Relaxed structures: Fd-3m YIr2(111) on Fm-3m Cu(111)

1 cell of YIr2(111) on 4 of Cu(111), with [01-1] along [10-1]; the film is strained by −5.0% and −5.0% in the plane and +4.8% along its normal. The learned potential PET-MAD placed the film on the substrate, for up to three pairs of terminations. DFT then relaxed up to 6 Å on each side of the interface, with the rest of the substrate held and the rest of the film rigid, and the same atoms of each slab alone.

The interface (24 Cu, 12 Ir and 6 Y atoms), relaxed in r2SCAN+rVV10:
42
Lattice="5.0479 0 0 -2.5239 4.3716 0 0 0 38.4" pbc="T T F"
Cu 1.262 0.724 6.702
Cu 3.787 0.724 6.702
Cu 0.001 2.909 6.702
Cu 2.525 2.909 6.702
Cu 0 1.452 8.73
Cu 2.524 1.452 8.73
Cu -1.262 3.638 8.73
Cu 1.262 3.638 8.73
Cu 0.005 0.002 10.762
Cu 2.529 0.002 10.762
Cu -1.257 2.188 10.762
Cu 1.267 2.188 10.762
Cu 1.268 0.734 12.822
Cu 3.792 0.735 12.802
Cu 0.006 2.919 12.802
Cu 2.534 2.917 12.807
Cu 1.284 3.643 14.837
Cu 0.005 1.466 14.86
Cu 2.559 1.464 14.863
Cu -1.24 3.626 14.863
Cu 0.024 0.008 16.864
Cu 2.543 0.003 16.862
Cu 1.279 2.186 16.865
Cu -1.244 2.189 17.082
Ir 1.333 0.72 18.976
Y 1.33 3.64 19.377
Ir 2.627 1.479 21.078
Ir -1.185 3.613 21.126
Ir 0.108 1.438 21.359
Y 1.337 3.656 22.791
Ir -1.228 2.203 23.491
Y 1.341 0.751 24.033
Ir 0.085 2.965 25.616
Ir 3.855 0.779 25.759
Ir 2.603 2.954 25.805
Y 1.341 0.773 27.374
Ir 1.305 3.675 28.01
Y -1.165 2.231 28.52
Ir 0.162 0.072 30.106
Ir 1.401 2.23 30.295
Ir 2.654 0.063 30.391
Y -1.12 2.247 31.777

The strained slab of Fd-3m YIr2(111) alone (12 Ir and 6 Y atoms), relaxed in r2SCAN+rVV10:
18
Lattice="5.0479 0 0 -2.5239 4.3716 0 0 0 25.92" pbc="T T F"
Ir 1.257 0.769 6.588
Y 1.271 3.693 6.922
Ir 2.628 1.565 8.561
Ir 0.08 1.527 8.825
Ir -1.169 3.748 8.876
Y 1.346 3.711 10.361
Ir -1.22 2.225 11.024
Y 1.335 0.784 11.595
Ir 0.078 2.969 13.165
Ir 3.848 0.783 13.308
Ir 2.596 2.958 13.354
Y 1.333 0.777 14.923
Ir 1.298 3.679 15.559
Y -1.172 2.235 16.069
Ir 0.155 0.076 17.655
Ir 1.394 2.234 17.844
Ir 2.647 0.067 17.94
Y -1.127 2.251 19.326

The interface (24 Cu, 12 Ir and 6 Y atoms), relaxed in r2SCAN+rVV10:
42
Lattice="5.0479 0 0 -2.5239 4.3716 0 0 0 38.4" pbc="T T F"
Cu 1.262 0.724 7.167
Cu 3.787 0.724 7.167
Cu 0.001 2.909 7.167
Cu 2.525 2.909 7.167
Cu 0 1.452 9.194
Cu 2.524 1.452 9.194
Cu -1.262 3.638 9.194
Cu 1.262 3.638 9.194
Cu 0.005 0.002 11.227
Cu 2.529 0.002 11.227
Cu -1.257 2.188 11.227
Cu 1.267 2.188 11.227
Cu 2.531 2.91 13.234
Cu 1.256 0.733 13.294
Cu 3.803 0.734 13.29
Cu 0.006 2.9 13.289
Cu 2.541 1.498 15.287
Cu -1.291 3.606 15.282
Cu 1.322 3.607 15.276
Cu 0.02 1.444 15.527
Cu 0.018 4.352 17.029
Cu 1.292 2.176 17.625
Cu -2.501 4.343 17.631
Cu -1.244 2.178 17.657
Y 2.587 0.028 19.542
Ir 2.533 2.903 19.916
Y 0.06 1.484 20.644
Ir -1.167 3.688 22.081
Ir 1.352 3.678 22.334
Ir 2.586 1.518 22.361
Y 0.062 1.487 23.972
Ir 2.549 0.002 24.527
Y 2.575 2.927 25.153
Ir 3.867 0.755 26.692
Ir 1.344 0.737 26.934
Ir 0.061 2.946 26.878
Y 2.57 2.928 28.494
Ir 0.008 1.461 29.06
Y 2.568 0.013 29.845
Ir 1.326 2.21 31.228
Ir 0.052 0.012 31.316
Ir -1.217 2.204 31.347

The strained slab of Fd-3m YIr2(111) alone (12 Ir and 6 Y atoms), relaxed in r2SCAN+rVV10:
18
Lattice="5.0479 0 0 -2.5239 4.3716 0 0 0 25.6" pbc="T T F"
Y 2.519 0.016 6.737
Ir 2.476 2.895 7.467
Y 0.024 1.493 8.165
Ir -1.169 3.727 9.549
Ir 1.349 3.694 9.839
Ir 2.593 1.554 9.888
Y 0.058 1.506 11.486
Ir 2.539 0.015 12.021
Y 2.57 2.948 12.654
Ir 3.862 0.776 14.194
Ir 1.338 0.758 14.435
Ir 0.055 2.967 14.379
Y 2.564 2.949 15.995
Ir 0.002 1.482 16.561
Y 2.562 0.034 17.346
Ir 1.32 2.231 18.73
Ir 0.046 0.033 18.817
Ir -1.222 2.225 18.848
